Relaxed structures from a DFT study of the aqueous cleavage of the Ge-Ge bond of GeH2(GeH3)-GeH3 (a cluster model of germanium) by acid hydrolysis with H3O⁺; 3 further explicit waters

They can include metastable forms and fragments. Learned potentials proposed many of the starting structures.

The reactants' complex (3 Ge, 17 H and 4 O atoms, charge +1, singlet), relaxed in B3LYP-D4 in a continuum of water:
24
pbc="F F F"
Ge -0.991 2.43 0.493
Ge -0.564 0.426 1.812
Ge 1.801 -0.14 1.966
O 0.391 -2.922 -0.059
O -2.47 -0.295 -1.574
O -0.133 -1.303 -1.998
O 1.619 0.587 -2.012
H -0.24 3.634 1.101
H -2.499 2.761 0.476
H -0.53 2.269 -0.969
H -1.361 -0.768 1.238
H -1.097 0.668 3.244
H 2.009 -1.39 2.848
H 2.588 1.03 2.592
H 2.414 -0.44 0.583
H 0.084 -1.936 -1.223
H 1.338 -2.901 0.158
H -0.051 -2.588 0.739
H -2.506 0.629 -1.872
H -2.606 -0.247 -0.612
H 0.559 -0.548 -1.996
H -1.054 -0.891 -1.825
H 2.147 0.503 -1.199
H 1.152 1.434 -1.91

The products' complex (3 Ge, 17 H and 4 O atoms, charge +1, singlet), relaxed in B3LYP-D4 in a continuum of water:
24
pbc="F F F"
Ge 0.257 1.029 -3.001
Ge -1.738 0.267 -1.821
Ge 0.618 1.996 1.265
O -1.575 -1.014 1.816
O 1.229 -1.913 -0.483
O -1.213 -1.194 -0.708
O 1.101 -1.558 2.26
H 1.421 0.07 -2.707
H 0.606 2.448 -2.526
H -0.049 1.037 -4.509
H -2.347 1.224 -0.788
H -2.821 -0.405 -2.678
H 0.824 1.01 0.109
H 1.448 1.54 2.48
H 1.074 3.402 0.834
H 1.354 -2.297 2.836
H -1.749 -0.095 2.078
H -0.87 2.037 1.652
H 1.828 -1.262 -0.881
H 1.321 -1.795 0.493
H -1.438 -1.085 0.292
H -0.218 -1.461 -0.718
H -0.646 -1.19 2.101
H 1.582 -0.788 2.606

An intermediate (3 Ge, 17 H and 4 O atoms, charge +1, singlet), relaxed in B3LYP-D4 in a continuum of water:
24
pbc="F F F"
Ge -1.142 -2.927 -1.102
Ge -2.474 -1.091 -0.195
Ge -1.533 1.848 -0.803
O 0.748 1.517 2.189
O 2.589 2.245 0.274
O 2.029 -0.067 -1.111
O 0.507 -0.94 0.993
H -0.057 -2.317 -1.995
H -2.099 -3.81 -1.919
H -0.543 -3.7 0.078
H -2.569 -0.846 1.313
H -3.76 -0.671 -0.924
H -2.31 2.301 0.429
H -2.251 2.004 -2.14
H -0.033 2.114 -0.8
H 0.902 -1.632 1.543
H 1.453 1.853 1.58
H 1.149 1.522 3.071
H 3.511 2.245 0.573
H 2.493 1.427 -0.274
H 1.501 -0.49 -0.388
H 2.772 -0.668 -1.268
H 0.572 -0.11 1.528
H -1.455 0.193 -0.65
